Relaxed structures: InAs0.5P0.5/AlAs0.3125P0.1875Sb0.5 on InP(001)

Each layer is strained to the substrate's lattice, and an alloy is one quasirandom cell.

A superlattice of the two layers (Al24As22In24P14Sb12), relaxed in r2SCAN:
96
Lattice="8.3226 0 0 0 8.3226 0 0 0 35.823" pbc="T T T"
In 0.058 4.22 0.686
In 0.005 8.263 0.696
In 4.101 4.227 0.761
In 4.164 8.263 0.769
As 6.259 4.191 2.238
P 2.061 4.198 2.262
As 2.065 8.297 2.296
As 6.264 8.29 2.294
In 2.072 2.141 3.758
In 6.253 2.095 3.801
In 2.099 6.191 3.839
In 6.221 6.224 3.881
As 4.147 2.101 5.343
P 4.146 6.22 5.35
As 0.016 2.104 5.366
As 0.013 6.221 5.4
In 4.115 8.277 6.846
In 0.049 0.009 6.919
In 4.159 4.206 6.902
In 0.001 4.154 6.977
P 2.102 4.174 8.407
P 6.22 4.177 8.405
P 2.105 8.309 8.409
As 6.222 8.311 8.403
In 2.127 2.085 9.858
In 6.195 2.13 9.901
In 2.086 6.237 9.902
In 6.24 6.197 9.945
As 0.013 2.101 11.403
P 4.147 2.105 11.393
P 0.014 6.217 11.395
P 4.149 6.221 11.398
In 4.159 0.006 12.823
In 4.125 4.16 12.9
In 0.001 8.271 12.885
In 0.04 4.209 12.96
P 2.105 4.174 14.443
As 2.104 8.317 14.418
As 6.217 8.313 14.418
As 6.221 4.171 14.471
In 2.087 2.118 15.934
In 6.234 2.054 16.004
In 2.146 6.211 15.957
In 6.171 6.269 16.028
As 0.026 2.065 17.549
As 0.023 6.264 17.489
As 4.133 2.064 17.577
P 4.13 6.257 17.57
Al 0.007 4.192 18.807
Al 4.152 4.215 18.83
Al 0.087 8.294 18.886
Al 4.061 8.266 18.904
Sb 2.065 4.187 20.407
Sb 6.258 4.201 20.403
As 2.058 8.278 20.357
Sb 6.251 8.292 20.403
Al 2.001 1.948 21.794
Al 6.346 2.088 21.938
Al 2.027 6.356 21.914
Al 6.295 6.245 22.051
As 0.062 2.054 23.307
P 0.048 6.271 23.302
As 4.114 6.277 23.299
Sb 4.123 2.062 23.361
Al 0.143 4.218 24.592
Al 0.023 8.269 24.654
Al 3.986 4.305 24.756
Al 4.152 8.193 24.821
P 2.01 4.226 26.09
Sb 6.277 4.201 26.098
As 6.301 8.248 26.075
As 2.032 8.277 26.097
Al 2.054 2.134 27.327
Al 6.254 1.939 27.472
Al 1.938 6.212 27.487
Al 6.41 6.351 27.634
Sb 4.107 2.036 28.985
Sb 0.044 2.056 29.002
P 0.061 6.288 28.973
Sb 4.128 6.273 28.99
Al 0.01 4.344 30.343
Al 4.167 4.16 30.525
Al 0.126 8.16 30.467
Al 4.008 8.306 30.647
Sb 2.021 4.201 32.021
Sb 6.314 4.223 32.018
Sb 6.288 8.268 32.003
As 2.003 8.248 32.069
Al 1.934 1.974 33.434
Al 6.41 2.079 33.518
Al 2.026 6.313 33.613
Al 6.293 6.25 33.692
Sb 4.148 2.073 34.864
P 0.021 6.253 34.947
As 4.139 6.255 34.935
As 0.038 2.067 34.977
